Relaxed crystal structures

CoB2O4 (P21/c), relaxed in r2SCAN+U:
{"group": "P2_1/c", "cell": {"a": 4.631, "b": 6.19, "c": 4.329, "beta": 101.64}, "sites": [["Co", "2a", 0, 0, 0], ["B", "4e", 0.4037, 0.1372, 0.5629], ["O", "4e", 0.3126, 0.1767, 0.8594], ["O", "4e", 0.2833, 0.9293, 0.4122]]}

CoO (P42/mmc), relaxed in r2SCAN+U:
{"group": "P4_2/mmc", "cell": {"a": 3.123, "c": 24.306}, "sites": [["Co", "2c", 0, 0.5, 0], ["Co", "4i", 0, 0.5, 0.6023], ["Co", "4i", 0, 0.5, 0.2008], ["O", "4g", 0, 0, 0.0529], ["O", "4h", 0.5, 0.5, 0.1515], ["O", "2e", 0, 0, 0.25]]}

CoO (Pbca), relaxed in r2SCAN+U:
{"group": "Pbca", "cell": {"a": 6.427, "b": 5.606, "c": 5.561}, "sites": [["Co", "8c", 0.1353, 0.0876, 0.8181], ["O", "8c", 0.1336, 0.0929, 0.1793]]}
